Relaxed structures: Fm-3m Al(111) on R-3c Cr2O3(0001)

3 cells of Al(111) on 1 of Cr2O3(0001), with [11-2] along [1-210]; the film is strained by +1.5% and +1.5% in the plane and −1.0% along its normal. The learned potential PET-MAD placed the film on the substrate, for up to three pairs of terminations. DFT then relaxed up to 6 Å on each side of the interface, with the rest of the substrate held and the rest of the film rigid, and the same atoms of each slab alone.

The interface (18 Al, 16 Cr and 24 O atoms), relaxed in r2SCAN+rVV10:
58
Lattice="4.943 0 0 -2.4715 4.2808 0 0 0 44.8" pbc="T T F"
Cr -0.002 2.854 7.11
O 1.537 0.067 7.269
O 4.116 1.299 7.268
O 1.758 2.915 7.268
Cr 2.471 1.427 8.177
Cr 4.942 0 8.525
O 3.24 0.105 9.525
O 0.944 1.421 9.526
O 3.231 2.754 9.525
Cr -0.001 2.854 10.377
Cr 2.471 1.427 10.955
O -0.76 1.537 11.795
O 1.521 2.854 11.795
O -0.76 4.171 11.795
Cr 0 0 12.744
Cr 0 2.854 13.118
O 3.423 0 14.066
O 0.76 1.317 14.066
O -1.711 2.964 14.066
Cr 2.471 1.427 15.014
Cr 0 0 15.389
O 1.711 0.11 16.337
O 3.992 1.427 16.337
O 1.711 2.744 16.337
Cr 0 2.854 17.285
Cr 2.471 1.427 17.66
O 0.76 1.537 18.608
O -1.521 2.854 18.608
O 0.76 4.171 18.608
Cr 0.002 0.001 19.553
Cr 0.001 2.856 19.919
O -0.746 1.323 20.867
O 1.703 2.976 20.869
O -0.949 4.274 20.87
Cr 2.478 1.435 21.77
Cr 0.004 0.006 22.201
O 3.269 0.192 23.183
O 0.978 1.395 23.164
O 3.178 2.737 23.169
Cr -0.002 2.878 24.17
Al 2.445 1.43 24.289
Al 1.636 2.8 26.417
Al -0.817 4.161 26.402
Al 0.797 1.351 28.595
Al 3.272 2.768 28.629
Al 0.81 4.231 28.622
Al 2.453 1.345 30.946
Al -0.019 2.772 30.946
Al 2.453 4.199 30.946
Al 4.101 1.345 33.22
Al 1.629 2.772 33.22
Al -0.842 4.199 33.22
Al 0.81 1.341 35.491
Al 3.281 2.768 35.491
Al 0.81 4.195 35.491
Al 2.459 1.335 37.789
Al -0.013 2.762 37.789
Al 2.459 4.189 37.789

The slab of R-3c Cr2O3(0001) alone (16 Cr and 24 O atoms), relaxed in r2SCAN+rVV10:
40
Lattice="4.943 0 0 -2.4715 4.2808 0 0 0 30.24" pbc="T T F"
Cr -0.002 2.854 7.034
O 1.537 0.067 7.193
O 4.116 1.299 7.193
O 1.758 2.915 7.192
Cr 2.471 1.427 8.102
Cr 4.942 0 8.449
O 3.24 0.105 9.449
O 3.231 2.754 9.45
O 0.944 1.421 9.45
Cr -0.001 2.854 10.301
Cr 2.471 1.427 10.879
O -0.76 1.537 11.72
O 1.521 2.854 11.72
O -0.76 4.171 11.72
Cr 0 0 12.668
Cr 0 2.854 13.042
O 3.423 0 13.99
O 0.76 1.317 13.99
O -1.711 2.964 13.99
Cr 2.471 1.427 14.939
Cr 0 0 15.313
O 1.711 0.11 16.261
O 3.992 1.427 16.261
O 1.711 2.744 16.261
Cr 0 2.854 17.21
Cr 2.471 1.427 17.584
O 0.76 1.537 18.532
O -1.521 2.854 18.532
O 0.76 4.171 18.532
Cr 0 0 19.481
Cr 0 2.854 19.845
O 1.542 0.013 20.796
O 4.162 1.33 20.796
O 1.711 2.941 20.797
Cr 2.472 1.428 21.836
Cr 0.001 0.001 22.057
O 3.291 0.102 23.059
O 0.914 1.383 23.059
O 3.212 2.8 23.059
Cr 0.001 2.855 23.495

The strained slab of Fm-3m Al(111) alone (18 Al atoms), relaxed in r2SCAN+rVV10:
18
Lattice="4.943 0 0 -2.4715 4.2808 0 0 0 25.6" pbc="T T F"
Al -0.806 1.4 7.003
Al 1.666 2.827 7.003
Al -0.806 4.253 7.003
Al 0.825 1.37 9.335
Al 3.296 2.797 9.335
Al 0.825 4.224 9.335
Al 2.471 1.368 11.663
Al 0 2.795 11.663
Al 2.471 4.222 11.663
Al 4.119 1.368 13.937
Al 1.648 2.795 13.937
Al -0.824 4.222 13.937
Al 0.828 1.364 16.208
Al 3.3 2.791 16.208
Al 0.829 4.218 16.208
Al 2.477 1.358 18.506
Al 0.006 2.785 18.506
Al 2.477 4.212 18.506
